Relaxed structures from a DFT study of Ni(CO) adsorbed on Ni-terminated δ-Ni2Si(100) (axes b < a < c)

They can include metastable forms and reference structures, such as a clean host or a free molecule. Learned potentials proposed many of the starting structures, and made any amorphous part.

A slab (CNi49OSi24), relaxed in rev-vdW-DF2 with the first 32 atoms held:
75
Lattice="10.2355 0 0 -0.551 10.2207 0 0 0 22.5" pbc="T T F"
Ni 0.311 1.679 6
Ni 7.85 4.234 6
Ni 5.154 6.789 6
Ni 2.457 9.344 6
Ni 4.737 0.949 6.646
Ni 2.041 3.504 6.646
Ni 9.58 6.059 6.646
Ni 6.883 8.614 6.646
Si 9.008 0.055 6.872
Si 6.311 2.61 6.872
Si 3.615 5.165 6.872
Si 0.918 7.72 6.872
Si 2.542 1.332 7.232
Si -0.155 3.887 7.232
Si 7.384 6.443 7.232
Si 4.687 8.998 7.232
Ni 8.507 2.226 7.459
Ni 5.81 4.782 7.459
Ni 3.114 7.337 7.459
Ni 0.417 9.892 7.459
Ni 6.777 0.401 8.104
Ni 4.081 2.956 8.104
Ni 1.384 5.511 8.104
Ni 8.923 8.067 8.104
Ni 0.762 2.154 8.508
Ni 8.3 4.709 8.508
Ni 5.604 7.264 8.508
Ni 2.907 9.819 8.508
Ni 9.268 0.329 9.154
Ni 6.571 2.884 9.154
Ni 3.874 5.439 9.154
Ni 1.178 7.994 9.154
Si 4.993 1.219 9.383
Si 2.302 3.774 9.368
Si 9.851 6.346 9.385
Si 7.139 8.89 9.368
Si 8.733 2.478 9.788
Si 6.049 5.021 9.788
Si 3.34 7.565 9.781
Si 0.633 10.13 9.78
Ni 0.083 4.147 9.938
Ni 7.631 6.694 9.937
Ni 2.77 1.583 9.962
Ni 4.925 9.239 9.962
Ni 7.192 0.852 10.539
Ni 4.509 3.394 10.539
Ni 1.829 5.917 10.543
Ni 9.304 8.532 10.543
Ni 2.493 9.383 10.935
Ni 0.352 1.734 11.031
Ni 7.934 4.322 11.05
Ni 5.207 6.833 11.031
Ni 4.697 0.907 11.62
Ni 2.013 3.472 11.616
Ni 9.626 6.108 11.63
Ni 6.853 8.585 11.616
Si 8.939 0.003 12.245
Ni 8.486 2.229 12.206
Ni 5.814 4.761 12.206
Si 3.567 5.094 12.245
Ni 3.088 7.293 12.18
Ni 0.374 9.864 12.18
Si 2.51 1.323 12.343
Si 6.245 2.54 12.255
Si -0.161 3.902 12.271
Si 7.399 6.437 12.271
Si 4.679 8.965 12.343
Si 0.921 7.723 12.623
Ni 6.765 0.386 12.905
Ni 4.066 2.943 12.905
Ni 1.378 5.485 12.937
Ni 8.897 8.059 12.937
Ni 2.615 9.512 13.329
C 2.715 9.62 15.094
O 2.78 9.692 16.24

A slab (CNi49OSi24), relaxed in rev-vdW-DF2 with the first 32 atoms held:
75
Lattice="10.2355 0 0 -0.551 10.2207 0 0 0 22.5" pbc="T T F"
Ni 0.311 1.679 6
Ni 7.85 4.234 6
Ni 5.154 6.789 6
Ni 2.457 9.344 6
Ni 4.737 0.949 6.646
Ni 2.041 3.504 6.646
Ni 9.58 6.059 6.646
Ni 6.883 8.614 6.646
Si 9.008 0.055 6.872
Si 6.311 2.61 6.872
Si 3.615 5.165 6.872
Si 0.918 7.72 6.872
Si 2.542 1.332 7.232
Si -0.155 3.887 7.232
Si 7.384 6.443 7.232
Si 4.687 8.998 7.232
Ni 8.507 2.226 7.459
Ni 5.81 4.782 7.459
Ni 3.114 7.337 7.459
Ni 0.417 9.892 7.459
Ni 6.777 0.401 8.104
Ni 4.081 2.956 8.104
Ni 1.384 5.511 8.104
Ni 8.923 8.067 8.104
Ni 0.762 2.154 8.508
Ni 8.3 4.709 8.508
Ni 5.604 7.264 8.508
Ni 2.907 9.819 8.508
Ni 9.268 0.329 9.154
Ni 6.571 2.884 9.154
Ni 3.874 5.439 9.154
Ni 1.178 7.994 9.154
Si 4.993 1.218 9.383
Si 2.302 3.774 9.368
Si 9.85 6.344 9.38
Si 7.138 8.889 9.368
Si 8.732 2.478 9.787
Si 6.049 5.021 9.787
Si 3.341 7.565 9.78
Si 0.632 10.131 9.78
Ni 0.082 4.147 9.936
Ni 7.63 6.693 9.936
Ni 2.769 1.582 9.962
Ni 4.924 9.238 9.963
Ni 7.191 0.852 10.538
Ni 4.508 3.393 10.538
Ni 1.828 5.916 10.542
Ni 9.303 8.532 10.541
Ni 2.49 9.38 10.935
Ni 0.352 1.736 11.029
Ni 7.934 4.323 11.049
Ni 5.208 6.832 11.029
Ni 4.694 0.904 11.621
Ni 2.012 3.472 11.615
Ni 9.626 6.108 11.625
Ni 6.851 8.583 11.615
Si 8.936 0.002 12.242
Ni 8.484 2.229 12.205
Ni 5.814 4.759 12.205
Si 3.565 5.092 12.242
Ni 3.092 7.29 12.178
Ni 0.37 9.869 12.177
Si 2.508 1.322 12.343
Si 6.244 2.539 12.253
Si -0.163 3.904 12.27
Si 7.4 6.435 12.27
Si 4.678 8.964 12.345
Si 0.922 7.726 12.605
Ni 6.762 0.385 12.903
Ni 4.065 2.941 12.903
Ni 1.377 5.488 12.933
Ni 8.899 8.058 12.932
Ni 2.607 9.506 13.327
C 2.655 9.589 15.095
O 2.669 9.634 16.244

A slab (CNi49OSi24), relaxed in rev-vdW-DF2 with the first 32 atoms held:
75
Lattice="10.2355 0 0 -0.551 10.2207 0 0 0 22.5" pbc="T T F"
Ni 0.311 1.679 6
Ni 7.85 4.234 6
Ni 5.154 6.789 6
Ni 2.457 9.344 6
Ni 4.737 0.949 6.646
Ni 2.041 3.504 6.646
Ni 9.58 6.059 6.646
Ni 6.883 8.614 6.646
Si 9.008 0.055 6.872
Si 6.311 2.61 6.872
Si 3.615 5.165 6.872
Si 0.918 7.72 6.872
Si 2.542 1.332 7.232
Si -0.155 3.887 7.232
Si 7.384 6.443 7.232
Si 4.687 8.998 7.232
Ni 8.507 2.226 7.459
Ni 5.81 4.782 7.459
Ni 3.114 7.337 7.459
Ni 0.417 9.892 7.459
Ni 6.777 0.401 8.104
Ni 4.081 2.956 8.104
Ni 1.384 5.511 8.104
Ni 8.923 8.067 8.104
Ni 0.762 2.154 8.508
Ni 8.3 4.709 8.508
Ni 5.604 7.264 8.508
Ni 2.907 9.819 8.508
Ni 9.268 0.329 9.154
Ni 6.571 2.884 9.154
Ni 3.874 5.439 9.154
Ni 1.178 7.994 9.154
Si 2.303 3.78 9.347
Si 9.841 6.336 9.341
Si 5.002 1.222 9.385
Si 7.142 8.895 9.366
Si 0.65 10.16 9.71
Si 8.749 2.456 9.802
Si 6.043 5.034 9.79
Si 3.347 7.577 9.78
Ni 2.779 1.592 9.942
Ni 0.08 4.131 9.929
Ni 7.633 6.712 9.931
Ni 4.92 9.239 9.973
Ni 7.188 0.846 10.546
Ni 4.503 3.396 10.535
Ni 1.827 5.949 10.542
Ni 9.415 8.601 10.621
Ni 2.389 9.366 10.926
Ni 7.883 4.264 11.042
Ni 0.383 1.594 11.108
Ni 5.186 6.848 11.055
Ni 4.699 0.899 11.618
Ni 2.003 3.513 11.583
Ni 9.543 6.025 11.561
Ni 6.879 8.602 11.605
Ni 8.496 2.191 12.207
Ni 5.779 4.762 12.201
Ni 3.065 7.354 12.221
Si 0.834 7.648 12.178
Si 2.512 1.397 12.261
Si 6.254 2.545 12.26
Si -0.177 3.867 12.265
Si 3.538 5.133 12.287
Si 7.363 6.423 12.259
Si 4.712 8.959 12.346
Si 8.434 10.192 12.307
Ni 0.431 9.853 12.691
Ni 6.771 0.381 12.918
Ni 4.064 2.96 12.902
Ni 1.32 5.498 12.905
Ni 8.889 7.988 12.943
Ni 2.734 9.748 13.328
C 1.186 9.669 14.422
O 0.929 9.559 15.559

A slab (CNi49OSi24), relaxed in rev-vdW-DF2 with the first 32 atoms held:
75
Lattice="10.2355 0 0 -0.551 10.2207 0 0 0 22.5" pbc="T T F"
Ni 0.311 1.679 6
Ni 7.85 4.234 6
Ni 5.154 6.789 6
Ni 2.457 9.344 6
Ni 4.737 0.949 6.646
Ni 2.041 3.504 6.646
Ni 9.58 6.059 6.646
Ni 6.883 8.614 6.646
Si 9.008 0.055 6.872
Si 6.311 2.61 6.872
Si 3.615 5.165 6.872
Si 0.918 7.72 6.872
Si 2.542 1.332 7.232
Si -0.155 3.887 7.232
Si 7.384 6.443 7.232
Si 4.687 8.998 7.232
Ni 8.507 2.226 7.459
Ni 5.81 4.782 7.459
Ni 3.114 7.337 7.459
Ni 0.417 9.892 7.459
Ni 6.777 0.401 8.104
Ni 4.081 2.956 8.104
Ni 1.384 5.511 8.104
Ni 8.923 8.067 8.104
Ni 0.762 2.154 8.508
Ni 8.3 4.709 8.508
Ni 5.604 7.264 8.508
Ni 2.907 9.819 8.508
Ni 9.268 0.329 9.154
Ni 6.571 2.884 9.154
Ni 3.874 5.439 9.154
Ni 1.178 7.994 9.154
Si 4.993 1.224 9.368
Si 2.296 3.773 9.383
Si 9.841 6.329 9.368
Si 7.153 8.899 9.38
Si 8.722 2.466 9.78
Si 6.036 5.033 9.787
Si 3.353 7.576 9.787
Si 0.644 10.12 9.78
Ni 7.621 6.702 9.936
Ni 4.933 9.248 9.936
Ni 2.779 1.573 9.962
Ni 0.073 4.137 9.962
Ni 7.157 0.866 10.541
Ni 4.494 3.407 10.538
Ni 1.812 5.949 10.538
Ni 9.367 8.471 10.542
Ni 0.345 1.714 10.934
Ni 7.891 4.291 11.029
Ni 5.238 6.878 11.049
Ni 2.511 9.388 11.029
Ni 4.707 0.918 11.615
Ni 1.998 3.459 11.62
Ni 9.551 6.027 11.615
Ni 6.929 8.663 11.626
Ni 8.46 2.203 12.177
Si 6.24 2.557 12.242
Ni 5.788 4.784 12.205
Ni 3.117 7.315 12.205
Si 0.869 7.647 12.242
Ni 0.396 9.845 12.178
Si 2.533 1.299 12.344
Si -0.188 3.877 12.343
Si 3.548 5.095 12.252
Si 7.376 6.459 12.27
Si 4.704 8.991 12.27
Si 9.013 0.061 12.607
Ni 6.754 0.393 12.933
Ni 4.066 2.941 12.903
Ni 1.369 5.497 12.903
Ni 8.916 8.043 12.933
Ni 0.464 1.842 13.327
C 0.53 1.931 15.094
O 0.561 1.981 16.242
